Relaxed structures: Im-3m Nb(110) on Fm-3m PtIn2(110)

4 cells of Nb(110) on 1 of PtIn2(110), with [1-10] along [1-10]; the film is strained by −3.1% and −3.1% in the plane and +5.1% along its normal. The learned potential PET-MAD placed the film on the substrate, for up to three pairs of terminations. DFT then relaxed up to 6 Å on each side of the interface, with the rest of the substrate held and the rest of the film rigid, and the same atoms of each slab alone.

The interface (In12Nb20Pt6), relaxed in r2SCAN+rVV10:
38
Lattice="4.5161 0 0 0 6.3868 0 0 0 38.4" pbc="T T F"
In 4.514 1.643 7.557
In 4.514 4.732 7.558
Pt 2.256 3.189 7.671
In 2.257 1.582 9.846
In 2.259 4.801 9.84
Pt 4.515 6.383 9.799
In 0 1.597 12.073
Pt 2.258 3.193 12.073
In 0 4.79 12.073
Pt 0 0.001 14.316
In 2.258 1.601 14.335
In 2.258 4.789 14.334
Pt 2.257 3.196 16.55
In 4.515 1.554 16.619
In 4.515 4.839 16.62
In 2.257 1.679 18.821
In 2.257 4.716 18.821
Pt 4.515 0.004 18.994
Nb 2.257 0.005 21.219
Nb 4.514 1.624 21.212
Nb 4.515 4.772 21.212
Nb 2.256 3.198 21.411
Nb 4.514 0.005 23.629
Nb 2.256 1.582 23.681
Nb 4.514 3.198 23.664
Nb 2.256 4.815 23.681
Nb 2.256 0.005 26.095
Nb 4.514 1.602 26.095
Nb 2.256 3.199 26.095
Nb 4.514 4.795 26.095
Nb 4.513 0.006 28.539
Nb 2.255 1.602 28.539
Nb 4.513 3.199 28.539
Nb 2.255 4.796 28.539
Nb 2.253 0.003 30.861
Nb 4.511 1.6 30.861
Nb 2.253 3.197 30.861
Nb 4.511 4.793 30.861

The strained slab of Im-3m Nb(110) alone (Nb20), relaxed in r2SCAN+rVV10:
20
Lattice="4.5161 0 0 0 6.3868 0 0 0 23.04" pbc="T T F"
Nb 4.512 1.592 6.753
Nb 2.256 3.189 6.752
Nb 4.515 4.785 6.753
Nb 2.255 6.382 6.752
Nb 4.513 0 9.1
Nb 2.255 1.597 9.1
Nb 4.514 3.193 9.1
Nb 2.256 4.79 9.1
Nb 2.256 0.006 11.516
Nb 4.514 1.602 11.516
Nb 2.256 3.199 11.516
Nb 4.514 4.796 11.516
Nb 4.513 0.006 13.96
Nb 2.255 1.603 13.96
Nb 4.513 3.199 13.96
Nb 2.255 4.796 13.96
Nb 2.252 0.003 16.282
Nb 4.51 1.6 16.282
Nb 2.252 3.197 16.282
Nb 4.51 4.793 16.282
